Relaxed crystal structures

RbAg3Cd(CN)6 (P312), relaxed in r2SCAN:
{"group": "P312", "cell": {"a": 7.049, "c": 8.309}, "sites": [["Rb", "1a", 0, 0, 0], ["Ag", "3k", 0.8182, 0.1818, 0.5], ["Cd", "1c", "1/3", "2/3", 0], ["C", "6l", 0.3493, 0.0216, 0.7083], ["N", "6l", 0.0707, 0.4074, 0.8271]]}

Ag3Co(CN)6 (C2/m), relaxed in r2SCAN:
{"group": "C2/m", "cell": {"a": 6.677, "b": 12.452, "c": 6.503, "beta": 100.76}, "sites": [["Co", "2a", 0, 0, 0], ["Ag", "2d", 0.5, 0, 0.5], ["Ag", "4h", 0.5, 0.2327, 0.5], ["C", "4i", 0.7973, 0, 0.1633], ["N", "4i", 0.6785, 0, 0.2719], ["C", "8j", 0.1362, 0.107, 0.1743], ["N", "8j", 0.2174, 0.1733, 0.2863]]}

RbAg(CN)2 (I4/mcm), relaxed in r2SCAN:
{"group": "I4/mcm", "cell": {"a": 8.473, "c": 7.519}, "sites": [["Rb", "4a", 0, 0, 0.25], ["Ag", "4d", 0, 0.5, 0], ["C", "8h", 0.1704, 0.6704, 0], ["N", "8h", 0.2675, 0.7675, 0]]}

Rb2Ag(CN)2 (P-1), relaxed in r2SCAN:
{"group": "P-1", "cell": {"a": 7.208, "b": 6.425, "c": 10.74, "alpha": 114.79, "beta": 89.21, "gamma": 85.31}, "sites": [["Rb", "2i", 0.7888, 0.1515, 0.1875], ["Rb", "2i", 0.2825, 0.6199, 0.1738], ["Ag", "2i", 0.3954, 0.3653, 0.4119], ["C", "2i", 0.26, 0.1603, 0.2326], ["N", "2i", 0.2149, 0.0723, 0.1196], ["C", "2i", 0.8437, 0.6469, 0.172], ["N", "2i", 0.6957, 0.5941, 0.1351]]}

Rb2Ag(CN)2 (P-1), relaxed in r2SCAN:
{"group": "P-1", "cell": {"a": 7.188, "b": 6.391, "c": 11.003, "alpha": 115.79, "beta": 93.3, "gamma": 85.67}, "sites": [["Rb", "2i", 0.7995, 0.1728, 0.2132], ["Rb", "2i", 0.2926, 0.6179, 0.162], ["Ag", "2i", 0.3907, 0.3709, 0.4072], ["N", "2i", 0.2443, 0.1584, 0.219], ["C", "2i", 0.2416, 0.0707, 0.1008], ["C", "2i", 0.8567, 0.6538, 0.1784], ["N", "2i", 0.704, 0.597, 0.1453]]}

Rb2Ag2Ni(CN)4 (C2/m), relaxed in r2SCAN:
{"group": "I2/m", "cell": {"a": 6.497, "b": 12.938, "c": 6.031, "beta": 103.32}, "sites": [["Ni", "2a", 0, 0, 0], ["Rb", "4h", 0.5, 0.2156, 0], ["Ag", "4i", 0.8025, 0, 0.4012], ["C", "4i", 0.2802, 0, 0.1516], ["N", "4i", 0.4609, 0, 0.2365], ["C", "4g", 0, 0.142, 0], ["N", "4g", 0, 0.2325, 0]]}

RbAg(CN)3 (C222), relaxed in r2SCAN:
{"group": "C222", "cell": {"a": 14.803, "b": 8.482, "c": 9.304}, "sites": [["Rb", "2b", 0, 0.5, 0], ["Rb", "2d", 0, 0, 0.5], ["Ag", "4e", 0.0863, 0, 0], ["C", "4e", 0.2263, 0, 0], ["N", "4e", 0.3045, 0, 0], ["C", "8l", 0.067, 0.1511, 0.165], ["N", "8l", 0.05, 0.2304, 0.263]]}

Rb2Ag(CN)2 (P-1), relaxed in r2SCAN:
{"group": "P-1", "cell": {"a": 5.616, "b": 7.716, "c": 9.819, "alpha": 118.25, "beta": 102.12, "gamma": 84.87}, "sites": [["Rb", "2i", 0.8332, 0.1035, 0.267], ["Rb", "2i", 0.2747, 0.4156, 0.1072], ["Ag", "2i", 0.3584, 0.4006, 0.5223], ["N", "2i", 0.2919, 0.9922, 0.1023], ["C", "2i", 0.2745, 0.8237, 0.061], ["N", "2i", 0.8557, 0.7265, 0.3866], ["C", "2i", 0.8634, 0.7019, 0.2605]]}

Ag3Co(CN)6 (P-31m), relaxed in r2SCAN:
{"group": "P-31m", "cell": {"a": 6.657, "c": 7.412}, "sites": [["Co", "1a", 0, 0, 0], ["Ag", "3g", 0.5, 0, 0.5], ["C", "6k", 0.2218, 0, 0.1538], ["N", "6k", 0.3456, 0, 0.2634]]}
